Relaxed structures: R-3m Ba3P2O8(0001) on R-3m Sr3V2O8(0001)

1 cell of Ba3P2O8(0001) on 1 of Sr3V2O8(0001), with [2-1-10] along [1-210]; the film is strained by +0.1% and +0.1% in the plane and +0.2% along its normal. The learned potential PET-MAD placed the film on the substrate, for up to three pairs of terminations. DFT then relaxed up to 6 Å on each side of the interface, with the rest of the substrate held and the rest of the film rigid, and the same atoms of each slab alone.

The interface (9 Ba, 48 O, 6 P, 9 Sr and 6 V atoms), relaxed in r2SCAN+rVV10:
78
Lattice="5.5787 0 0 -2.7894 4.8313 0 0 0 53.76" pbc="T T F"
Sr 5.482 0.011 7.301
O 2.416 0.122 7.542
O 4.235 2.178 7.73
O 1.511 2.726 7.93
V 2.739 1.606 8.313
O -2.598 4.674 9.58
Sr -0.165 3.414 9.718
O 2.885 1.289 9.986
V 5.573 0.002 11.259
O -0.07 1.635 11.754
O 1.397 3.991 11.791
O -1.423 4.078 11.925
Sr 2.789 1.61 12.398
Sr 0 3.221 13.818
O 1.395 0.806 14.416
O 4.183 0.806 14.416
O 2.789 3.22 14.416
V 0 0 15.001
O 0 3.221 16.228
Sr 2.789 1.61 16.464
O 0 0 16.7
V 0 3.221 17.927
O 2.789 0.001 18.512
O 1.395 2.415 18.512
O 4.183 2.415 18.512
Sr 0 0 19.11
Sr 2.789 1.61 20.53
O 0.015 1.629 21.069
O -1.411 4.003 21.135
O 1.383 4.052 21.175
V -0.007 3.212 21.711
O 2.676 1.475 22.92
Sr 0.05 0.114 23.166
O -0.058 3.076 23.402
V 2.769 1.604 24.607
O 2.975 3.222 25.12
O 4.065 0.645 25.175
O 1.31 0.986 25.245
Sr -0.022 3.229 25.803
Ba 2.766 4.829 27.392
O 2.752 0.153 27.897
O 4.04 2.33 27.878
O 1.512 2.361 27.897
P 2.77 1.615 28.42
O 5.569 0.01 30.035
O 2.783 1.622 29.956
Ba -0.027 3.221 30.001
P 5.561 0.005 31.568
O -0.017 1.463 32.1
O -1.547 4.104 32.1
O 1.506 4.109 32.092
Ba 2.77 1.615 32.629
Ba -0.019 3.225 34.363
O 1.258 0.707 34.901
O 4.312 0.759 34.903
O 2.739 3.378 34.905
P 5.56 0.005 35.431
O 5.561 0.007 36.965
Ba 2.769 1.614 36.986
O -0.017 3.227 37.006
P -0.019 3.226 38.541
O -1.297 2.524 39.067
O 1.228 2.47 39.07
O 0.01 4.683 39.07
Ba 5.56 0.004 39.608
Ba 2.77 1.615 41.343
O -0.051 1.768 41.884
O 1.258 3.928 41.88
O -1.267 3.98 41.883
P -0.019 3.226 42.402
O -0.016 3.228 43.942
Ba 5.556 0.004 43.998
O 2.776 1.613 43.955
P 2.77 1.613 45.498
O 1.507 0.899 46.032
O 4.018 0.879 46.04
O 2.778 3.063 46.036
Ba -0.018 3.225 46.466

The strained slab of R-3m Ba3P2O8(0001) alone (9 Ba, 24 O and 6 P atoms), relaxed in r2SCAN+rVV10:
39
Lattice="5.5787 0 0 -2.7894 4.8313 0 0 0 32" pbc="T T F"
Ba 5.561 0.005 6.527
O 2.767 0.166 6.931
O 1.518 2.344 6.934
O 4.028 2.337 6.932
P 2.771 1.615 7.471
O 5.562 0.003 9.043
O 2.773 1.614 9.014
Ba -0.019 3.227 8.986
P 5.561 0.005 10.585
O -0.015 1.464 11.102
O -1.546 4.105 11.104
O 1.507 4.109 11.103
Ba 2.772 1.616 11.639
Ba -0.017 3.226 13.374
O 1.26 0.708 13.911
O 4.314 0.76 13.913
O 2.74 3.379 13.915
P 5.562 0.006 14.441
O 5.563 0.007 15.976
Ba 2.771 1.615 15.996
O -0.015 3.227 16.017
P -0.017 3.226 17.551
O -1.295 2.525 18.077
O 1.23 2.47 18.08
O 0.012 4.683 18.08
Ba 5.561 0.005 18.619
Ba 2.772 1.616 20.353
O -0.049 1.768 20.895
O 1.26 3.928 20.891
O -1.265 3.981 20.893
P -0.017 3.227 21.412
Ba 5.557 0.004 23.008
O 2.778 1.614 22.965
O -0.014 3.229 22.953
P 2.772 1.614 24.509
O 1.509 0.9 25.042
O 2.779 3.064 25.046
O 4.02 0.879 25.051
Ba -0.016 3.226 25.476
